Relaxed structures from a DFT study of Ge on Cu's site at the 1/2⟨110⟩ 60° dislocation in Cu (Fm-3m)

They can include metastable forms and reference structures, such as a clean host or a free molecule. Learned potentials proposed many of the starting structures, and made any amorphous part.

The defect in the dipole's cell (Cu629Ge), relaxed in PBEsol with the first 420 atoms held:
630
Lattice="38.3183 0 -0.6299 1.134 24.7042 0.6525 0 0 7.559" pbc="T T T"
Cu 37.302 9.267 -0.253
Cu 19.851 2.97 -0.183
Cu 34.447 11.239 -0.177
Cu 31.819 0.883 -0.057
Cu 24.316 2.868 -0.147
Cu 28.772 2.868 -0.083
Cu 25.798 4.902 -0.086
Cu 21.376 4.965 -0.121
Cu 16.905 5.121 -0.135
Cu 22.924 6.986 -0.073
Cu 27.272 6.958 -0.053
Cu 31.613 7.018 -0.056
Cu 18.603 7.118 -0.092
Cu 35.933 7.139 -0.117
Cu 33.022 9.123 -0.106
Cu 36.321 1.027 0.007
Cu 33.232 2.956 -0.027
Cu 37.722 3.107 0.033
Cu 30.205 4.933 -0.049
Cu 34.618 5.036 -0.019
Cu 1.882 7.311 0.271
Cu 34.638 21.572 0.59
Cu 36.044 23.65 0.636
Cu 2.519 1.179 0.718
Cu 0.779 5.183 0.729
Cu 37.773 19.651 0.664
Cu 39.147 21.733 0.676
Cu 3.948 3.23 0.837
Cu 36.519 17.538 0.844
Cu 7.054 1.239 0.867
Cu 38.01 13.446 0.908
Cu 16.083 1.089 0.986
Cu 11.574 1.232 0.953
Cu 8.514 3.272 1.002
Cu 5.376 5.264 1.049
Cu 36.582 11.314 0.997
Cu 35.155 15.408 1.004
Cu 22.087 2.905 1.091
Cu 26.544 2.857 1.143
Cu 17.604 3.058 1.067
Cu 13.071 3.241 1.051
Cu 19.151 5.034 1.129
Cu 14.624 5.216 1.125
Cu 9.965 5.306 1.124
Cu 38.073 7.225 1.056
Cu 35.164 9.186 1.094
Cu 33.741 13.292 1.095
Cu 29.57 0.842 1.157
Cu 34.068 0.947 1.237
Cu 31.001 2.902 1.207
Cu 23.59 4.921 1.154
Cu 28.002 4.907 1.194
Cu 32.408 4.977 1.225
Cu 20.756 7.04 1.176
Cu 25.098 6.959 1.198
Cu 29.444 6.98 1.209
Cu 33.777 7.071 1.185
Cu 16.478 7.215 1.163
Cu 8.213 7.37 1.197
Cu 12.332 7.409 1.169
Cu 30.876 9.075 1.191
Cu 13.807 9.441 1.219
Cu 9.595 9.493 1.25
Cu 32.311 11.181 1.15
Cu 35.471 3.026 1.258
Cu 36.843 5.107 1.274
Cu 5.38 9.435 1.33
Cu 6.79 11.538 1.327
Cu 15.279 11.455 1.26
Cu 11.032 11.574 1.276
Cu 8.23 13.638 1.325
Cu 12.496 13.624 1.302
Cu 9.696 15.72 1.333
Cu 6.839 17.767 1.347
Cu 3.883 19.775 1.335
Cu 2.234 23.81 1.326
Cu 4.005 7.338 1.35
Cu 2.533 11.462 1.442
Cu 3.964 13.57 1.393
Cu 1.111 15.571 1.445
Cu 5.401 15.675 1.358
Cu 2.503 17.683 1.365
Cu 11.186 17.778 1.36
Cu 8.288 19.837 1.367
Cu 12.703 19.811 1.406
Cu 5.296 21.849 1.355
Cu 9.753 21.882 1.421
Cu 6.732 23.905 1.412
Cu 1.119 9.351 1.524
Cu 14.21 21.822 1.469
Cu 15.713 23.815 1.548
Cu 11.227 23.913 1.505
Cu 0.26 1.11 1.93
Cu 35.528 19.575 1.856
Cu 36.899 21.653 1.904
Cu 33.785 23.576 1.852
Cu 38.3 23.733 1.927
Cu 1.669 3.186 1.986
Cu 38.663 17.619 2.031
Cu 4.785 1.219 2.052
Cu 9.318 1.248 2.18
Cu 13.827 1.177 2.232
Cu 6.231 3.251 2.2
Cu 3.078 5.236 2.17
Cu 38.716 11.397 2.162
Cu 37.29 15.494 2.156
Cu 34.39 17.446 2.242
Cu 19.851 2.97 2.336
Cu 15.343 3.156 2.32
Cu 10.794 3.279 2.294
Cu 37.302 9.267 2.267
Cu 34.447 11.239 2.343
Cu 35.876 13.363 2.262
Cu 24.316 2.868 2.373
Cu 28.772 2.868 2.437
Cu 25.798 4.902 2.434
Cu 21.376 4.965 2.399
Cu 16.905 5.121 2.384
Cu 7.662 5.286 2.365
Cu 12.299 5.29 2.387
Cu 22.924 6.986 2.447
Cu 18.603 7.118 2.427
Cu 35.933 7.139 2.403
Cu 14.389 7.326 2.424
Cu 10.282 7.41 2.438
Cu 33.022 9.123 2.414
Cu 31.819 0.883 2.463
Cu 36.321 1.027 2.526
Cu 33.232 2.956 2.492
Cu 30.205 4.933 2.47
Cu 34.618 5.036 2.501
Cu 27.272 6.958 2.466
Cu 31.613 7.018 2.463
Cu 6.117 7.343 2.503
Cu 15.915 9.339 2.473
Cu 7.49 9.461 2.54
Cu 11.7 9.499 2.49
Cu 13.156 11.537 2.525
Cu 37.722 3.107 2.552
Cu 4.665 11.505 2.634
Cu 8.911 11.566 2.556
Cu 6.098 13.609 2.611
Cu 10.362 13.648 2.569
Cu 7.548 15.706 2.6
Cu 11.843 15.705 2.593
Cu 4.669 17.732 2.61
Cu 13.359 17.744 2.632
Cu 9.011 17.784 2.611
Cu 1.675 19.72 2.579
Cu 6.086 19.815 2.609
Cu 10.493 19.836 2.647
Cu 3.066 21.799 2.589
Cu 7.524 21.876 2.647
Cu 4.482 23.87 2.623
Cu 3.256 9.406 2.669
Cu 1.828 13.517 2.715
Cu 3.254 15.63 2.651
Cu 11.98 21.866 2.709
Cu 8.982 23.918 2.724
Cu 1.882 7.311 2.79
Cu 13.468 23.881 2.791
Cu 34.638 21.572 3.11
Cu 2.519 1.179 3.238
Cu 0.779 5.183 3.249
Cu 37.773 19.651 3.183
Cu 39.147 21.733 3.195
Cu 36.044 23.65 3.156
Cu 7.054 1.239 3.387
Cu 3.948 3.23 3.357
Cu 38.01 13.446 3.427
Cu 36.519 17.538 3.364
Cu 16.083 1.089 3.505
Cu 11.574 1.232 3.472
Cu 8.514 3.272 3.521
Cu 36.582 11.314 3.517
Cu 35.155 15.408 3.524
Cu 22.087 2.905 3.61
Cu 17.604 3.058 3.587
Cu 13.071 3.241 3.571
Cu 19.151 5.034 3.649
Cu 14.624 5.216 3.644
Cu 5.376 5.264 3.569
Cu 9.965 5.306 3.644
Cu 38.073 7.225 3.576
Cu 35.164 9.186 3.614
Cu 33.741 13.292 3.615
Cu 29.57 0.842 3.676
Cu 26.544 2.857 3.662
Cu 31.001 2.902 3.727
Cu 23.59 4.921 3.674
Cu 28.002 4.907 3.713
Cu 32.408 4.977 3.744
Cu 20.756 7.04 3.696
Cu 25.098 6.959 3.718
Cu 29.444 6.98 3.729
Cu 33.777 7.071 3.705
Cu 16.478 7.215 3.683
Cu 8.213 7.37 3.717
Cu 12.332 7.409 3.689
Cu 30.876 9.075 3.711
Cu 13.807 9.441 3.739
Cu 32.311 11.181 3.669
Cu 34.068 0.947 3.757
Cu 35.471 3.026 3.777
Cu 36.843 5.107 3.793
Cu 5.38 9.435 3.849
Cu 9.595 9.493 3.769
Cu 6.79 11.538 3.847
Cu 15.279 11.455 3.779
Cu 11.032 11.574 3.796
Cu 8.23 13.638 3.844
Cu 12.496 13.624 3.822
Cu 2.234 23.81 3.846
Cu 4.005 7.338 3.87
Cu 3.964 13.57 3.913
Cu 5.401 15.675 3.878
Cu 9.696 15.72 3.853
Cu 2.503 17.683 3.885
Cu 6.839 17.767 3.866
Cu 11.186 17.778 3.88
Cu 3.883 19.775 3.854
Cu 8.288 19.837 3.887
Cu 12.703 19.811 3.925
Cu 5.296 21.849 3.875
Cu 9.753 21.882 3.941
Cu 6.732 23.905 3.932
Cu 1.119 9.351 4.043
Cu 2.533 11.462 3.961
Cu 1.111 15.571 3.965
Cu 14.21 21.822 3.989
Cu 11.227 23.913 4.024
Cu 15.713 23.815 4.068
Cu 0.26 1.11 4.449
Cu 35.528 19.575 4.376
Cu 36.899 21.653 4.424
Cu 33.785 23.576 4.372
Cu 38.3 23.733 4.447
Cu 1.669 3.186 4.505
Cu 38.663 17.619 4.55
Cu 4.785 1.219 4.571
Cu 9.318 1.248 4.7
Cu 6.231 3.251 4.719
Cu 3.078 5.236 4.69
Cu 38.716 11.397 4.681
Cu 37.29 15.494 4.676
Cu 13.827 1.177 4.751
Cu 15.343 3.156 4.84
Cu 10.794 3.279 4.814
Cu 37.302 9.267 4.786
Cu 35.876 13.363 4.781
Cu 34.39 17.446 4.762
Cu 24.316 2.868 4.892
Cu 19.851 2.97 4.856
Cu 21.376 4.965 4.919
Cu 16.905 5.121 4.904
Cu 7.662 5.286 4.885
Cu 12.299 5.29 4.907
Cu 18.603 7.118 4.947
Cu 35.933 7.139 4.922
Cu 14.389 7.326 4.943
Cu 33.022 9.123 4.934
Cu 34.447 11.239 4.862
Cu 31.819 0.883 4.982
Cu 36.321 1.027 5.046
Cu 28.772 2.868 4.956
Cu 33.232 2.956 5.012
Cu 25.798 4.902 4.953
Cu 30.205 4.933 4.99
Cu 34.618 5.036 5.02
Cu 22.924 6.986 4.966
Cu 27.272 6.958 4.986
Cu 31.613 7.018 4.983
Cu 6.117 7.343 5.022
Cu 10.282 7.41 4.958
Cu 15.915 9.339 4.992
Cu 11.7 9.499 5.01
Cu 13.156 11.537 5.045
Cu 37.722 3.107 5.072
Cu 7.49 9.461 5.06
Cu 8.911 11.566 5.076
Cu 6.098 13.609 5.131
Cu 10.362 13.648 5.089
Cu 7.548 15.706 5.12
Cu 11.843 15.705 5.113
Cu 4.669 17.732 5.129
Cu 9.011 17.784 5.13
Cu 1.675 19.72 5.099
Cu 6.086 19.815 5.129
Cu 3.066 21.799 5.109
Cu 4.482 23.87 5.142
Cu 3.256 9.406 5.188
Cu 4.665 11.505 5.153
Cu 1.828 13.517 5.234
Cu 3.254 15.63 5.17
Cu 13.359 17.744 5.151
Cu 10.493 19.836 5.167
Cu 7.524 21.876 5.167
Cu 11.98 21.866 5.229
Cu 8.982 23.918 5.244
Cu 1.882 7.311 5.31
Cu 13.468 23.881 5.311
Cu 34.638 21.571 5.63
Cu 37.773 19.651 5.703
Cu 39.147 21.733 5.715
Cu 36.044 23.65 5.675
Cu 2.519 1.179 5.758
Cu 0.779 5.183 5.768
Cu 7.054 1.239 5.907
Cu 3.948 3.23 5.877
Cu 38.01 13.446 5.947
Cu 36.519 17.538 5.883
Cu 16.083 1.089 6.025
Cu 11.574 1.232 5.992
Cu 8.514 3.272 6.041
Cu 36.582 11.314 6.036
Cu 35.155 15.408 6.043
Cu 22.087 2.905 6.13
Cu 17.604 3.058 6.107
Cu 13.071 3.241 6.09
Cu 5.376 5.264 6.088
Cu 38.073 7.225 6.096
Cu 35.164 9.186 6.133
Cu 33.741 13.292 6.134
Cu 29.57 0.842 6.196
Cu 26.544 2.857 6.182
Cu 31.001 2.902 6.247
Cu 23.59 4.921 6.194
Cu 28.002 4.907 6.233
Cu 19.151 5.034 6.168
Cu 14.624 5.216 6.164
Cu 9.965 5.306 6.164
Cu 20.756 7.04 6.215
Cu 25.098 6.959 6.237
Cu 29.444 6.98 6.249
Cu 33.777 7.071 6.224
Cu 16.478 7.215 6.202
Cu 8.213 7.37 6.236
Cu 12.332 7.409 6.209
Cu 30.876 9.075 6.231
Cu 32.311 11.181 6.189
Cu 34.068 0.947 6.277
Cu 35.471 3.026 6.297
Cu 32.408 4.977 6.264
Cu 36.843 5.107 6.313
Cu 13.807 9.441 6.258
Cu 9.595 9.493 6.289
Cu 15.279 11.455 6.299
Cu 11.032 11.574 6.316
Cu 12.496 13.624 6.342
Cu 4.005 7.338 6.389
Cu 5.38 9.435 6.369
Cu 6.79 11.538 6.367
Cu 3.964 13.57 6.433
Cu 8.23 13.638 6.364
Cu 5.401 15.675 6.397
Cu 9.696 15.72 6.373
Cu 2.503 17.683 6.404
Cu 6.839 17.767 6.386
Cu 11.186 17.778 6.4
Cu 3.883 19.775 6.374
Cu 8.288 19.837 6.406
Cu 12.703 19.811 6.445
Cu 5.296 21.849 6.395
Cu 2.234 23.81 6.365
Cu 2.533 11.462 6.481
Cu 1.111 15.571 6.484
Cu 14.21 21.822 6.509
Cu 9.753 21.882 6.461
Cu 6.732 23.905 6.452
Cu 11.227 23.913 6.544
Cu 1.119 9.351 6.563
Cu 15.713 23.815 6.588
Cu 35.528 19.575 6.895
Cu 36.899 21.653 6.944
Cu 33.785 23.576 6.892
Cu 0.26 1.11 6.969
Cu 1.669 3.186 7.025
Cu 38.3 23.733 6.966
Cu 4.785 1.219 7.091
Cu 38.663 17.619 7.07
Cu 9.318 1.248 7.22
Cu 6.231 3.251 7.239
Cu 3.078 5.236 7.209
Cu 38.716 11.397 7.201
Cu 37.29 15.494 7.196
Cu 13.827 1.177 7.271
Cu 10.794 3.279 7.334
Cu 35.876 13.363 7.301
Cu 34.39 17.446 7.281
Cu 15.343 3.156 7.359
Cu 7.662 5.286 7.405
Cu 12.299 5.29 7.426
Cu 6.117 7.343 7.542
Cu 14.389 7.326 7.463
Cu 10.282 7.41 7.478
Cu 15.915 9.339 7.512
Cu 11.7 9.499 7.53
Cu 7.49 9.461 7.58
Cu 13.156 11.537 7.565
Cu 8.911 11.566 7.595
Cu 10.362 13.648 7.61
Cu 7.548 15.706 7.64
Cu 11.843 15.705 7.633
Cu 4.669 17.732 7.649
Cu 1.675 19.72 7.619
Cu 6.086 19.815 7.648
Cu 3.066 21.799 7.628
Cu 3.256 9.406 7.708
Cu 4.665 11.505 7.673
Cu 6.098 13.609 7.651
Cu 3.254 15.63 7.69
Cu 13.359 17.744 7.671
Cu 9.011 17.784 7.651
Cu 10.493 19.836 7.686
Cu 7.524 21.876 7.688
Cu 11.98 21.866 7.75
Cu 4.482 23.87 7.662
Cu 1.828 13.517 7.754
Cu 8.982 23.918 7.763
Cu 13.468 23.881 7.83
Cu 18.338 0.993 -0.263
Cu 27.321 0.825 -0.156
Cu 22.832 0.85 -0.229
Cu 30.177 11.139 -0.065
Cu 31.609 13.243 -0.093
Cu 24.434 9.026 -0.038
Cu 28.73 9.04 -0.048
Cu 20.152 9.136 -0.045
Cu 25.912 11.087 -0.017
Cu 21.645 11.158 -0.005
Cu 23.116 13.184 0.027
Cu 27.362 13.177 -0.008
Cu 28.783 15.287 0.004
Cu 30.157 17.399 0.033
Cu 24.574 15.217 0.064
Cu 25.984 17.342 0.118
Cu 21.842 17.387 0.138
Cu 24.04 19.466 0.18
Cu 28.659 19.461 0.199
Cu 25.524 21.466 0.266
Cu 22.476 23.55 0.327
Cu 33.241 19.515 0.435
Cu 30.084 21.495 0.379
Cu 26.991 23.497 0.386
Cu 31.524 23.529 0.525
Cu 20.588 0.907 1.011
Cu 25.075 0.825 1.06
Cu 26.583 9.02 1.221
Cu 22.289 9.066 1.22
Cu 18.027 9.23 1.212
Cu 28.044 11.107 1.225
Cu 29.482 13.209 1.218
Cu 30.894 15.311 1.21
Cu 32.269 17.403 1.167
Cu 23.779 11.103 1.25
Cu 19.518 11.245 1.256
Cu 25.243 13.16 1.274
Cu 20.991 13.259 1.295
Cu 16.751 13.469 1.3
Cu 22.455 15.268 1.339
Cu 26.679 15.251 1.298
Cu 18.236 15.483 1.343
Cu 13.985 15.659 1.338
Cu 28.055 17.38 1.348
Cu 23.913 17.326 1.4
Cu 19.775 17.498 1.392
Cu 15.521 17.684 1.383
Cu 26.371 19.444 1.437
Cu 21.694 19.508 1.432
Cu 17.148 19.687 1.428
Cu 30.941 19.482 1.53
Cu 23.237 21.49 1.507
Cu 18.698 21.66 1.49
Cu 27.803 21.477 1.568
Cu 24.731 23.503 1.61
Cu 20.219 23.631 1.573
Cu 32.364 21.517 1.749
Cu 29.255 23.508 1.707
Cu 22.832 0.85 2.29
Cu 18.338 0.993 2.257
Cu 27.32 0.823 2.363
Cu 31.608 13.243 2.427
Cu 33.02 15.344 2.381
Cu 24.434 9.027 2.482
Cu 28.73 9.039 2.472
Cu 20.152 9.136 2.475
Cu 25.913 11.088 2.502
Cu 30.176 11.139 2.455
Cu 21.646 11.159 2.515
Cu 17.398 11.35 2.517
Cu 23.119 13.184 2.546
Cu 27.363 13.177 2.512
Cu 28.782 15.286 2.523
Cu 18.871 13.363 2.558
Cu 14.626 13.561 2.56
Cu 24.572 15.234 2.576
Cu 20.345 15.375 2.6
Cu 16.117 15.583 2.602
Cu 25.978 17.34 2.63
Cu 21.851 17.389 2.649
Cu 30.155 17.4 2.552
Cu 17.665 17.601 2.649
Cu 24.035 19.45 2.687
Cu 28.661 19.462 2.717
Cu 19.4 19.598 2.691
Cu 14.919 19.761 2.68
Cu 16.448 21.751 2.742
Cu 25.519 21.463 2.788
Cu 20.962 21.565 2.756
Cu 22.475 23.548 2.848
Cu 17.964 23.726 2.821
Cu 30.084 21.496 2.898
Cu 26.988 23.494 2.906
Cu 33.241 19.515 2.955
Cu 31.524 23.529 3.045
Cu 20.588 0.908 3.53
Cu 25.074 0.824 3.579
Cu 26.583 9.02 3.74
Cu 22.288 9.067 3.739
Cu 18.027 9.229 3.732
Cu 28.044 11.106 3.744
Cu 29.483 13.209 3.738
Cu 30.894 15.31 3.728
Cu 32.268 17.403 3.685
Cu 23.779 11.103 3.771
Cu 19.518 11.245 3.775
Cu 25.243 13.157 3.792
Cu 20.99 13.26 3.813
Cu 16.751 13.469 3.819
Cu 22.454 15.27 3.842
Cu 26.679 15.252 3.814
Cu 18.236 15.484 3.863
Cu 13.985 15.658 3.857
Cu 23.913 17.323 3.884
Cu 28.055 17.38 3.868
Cu 19.777 17.498 3.912
Cu 15.521 17.684 3.902
Cu 26.373 19.444 3.948
Cu 21.691 19.509 3.947
Cu 17.148 19.687 3.948
Cu 23.236 21.49 4.026
Cu 18.698 21.66 4.01
Cu 30.941 19.482 4.051
Cu 27.803 21.477 4.086
Cu 24.73 23.504 4.13
Cu 20.219 23.631 4.092
Cu 29.255 23.507 4.226
Cu 32.365 21.517 4.269
Cu 22.832 0.851 4.81
Cu 18.338 0.992 4.777
Cu 27.32 0.824 4.883
Cu 31.609 13.243 4.947
Cu 33.019 15.344 4.901
Cu 24.434 9.026 5.002
Cu 28.73 9.039 4.991
Cu 20.151 9.136 4.994
Cu 25.913 11.087 5.022
Cu 30.177 11.139 4.975
Cu 21.645 11.158 5.035
Cu 17.397 11.349 5.036
Cu 27.362 13.176 5.03
Cu 28.783 15.286 5.041
Cu 23.115 13.184 5.066
Cu 18.869 13.36 5.077
Cu 14.626 13.56 5.08
Cu 24.575 15.213 5.086
Cu 20.345 15.37 5.118
Cu 16.117 15.582 5.121
Cu 25.984 17.34 5.142
Cu 30.158 17.399 5.071
Cu 21.844 17.388 5.161
Cu 17.663 17.599 5.169
Cu 24.042 19.463 5.196
Cu 28.661 19.462 5.236
Cu 19.4 19.596 5.21
Cu 14.919 19.761 5.199
Cu 25.521 21.465 5.307
Cu 20.962 21.568 5.274
Cu 16.448 21.751 5.262
Cu 17.964 23.726 5.341
Cu 30.085 21.496 5.417
Cu 26.988 23.496 5.426
Cu 22.476 23.551 5.367
Cu 33.24 19.514 5.475
Cu 31.525 23.53 5.564
Cu 25.075 0.826 6.098
Cu 20.588 0.908 6.05
Cu 30.893 15.311 6.249
Cu 32.268 17.403 6.206
Cu 26.583 9.02 6.26
Cu 22.288 9.065 6.259
Cu 18.027 9.229 6.251
Cu 23.778 11.1 6.291
Cu 28.044 11.106 6.264
Cu 19.518 11.244 6.295
Cu 25.242 13.154 6.313
Cu 29.482 13.209 6.257
Cu 20.989 13.257 6.335
Cu 16.75 13.468 6.339
Cu 26.685 15.245 6.334
Cu 22.45 15.262 6.37
Cu 18.235 15.481 6.383
Cu 13.985 15.658 6.377
Ge 23.911 17.338 6.421
Cu 28.06 17.379 6.387
Cu 19.773 17.495 6.431
Cu 15.519 17.684 6.421
Cu 21.668 19.522 6.471
Cu 26.393 19.456 6.472
Cu 17.148 19.687 6.467
Cu 23.237 21.492 6.545
Cu 18.699 21.66 6.53
Cu 30.939 19.481 6.57
Cu 27.811 21.484 6.606
Cu 24.731 23.506 6.649
Cu 20.219 23.631 6.612
Cu 29.258 23.51 6.746
Cu 32.364 21.517 6.789
Cu 33.02 15.344 7.421
Cu 17.397 11.349 7.556
Cu 18.869 13.36 7.597
Cu 14.626 13.561 7.6
Cu 20.346 15.37 7.641
Cu 16.116 15.582 7.641
Cu 17.662 17.599 7.688
Cu 19.399 19.597 7.731
Cu 14.919 19.761 7.719
Cu 20.962 21.567 7.798
Cu 16.448 21.751 7.781
Cu 17.964 23.726 7.86
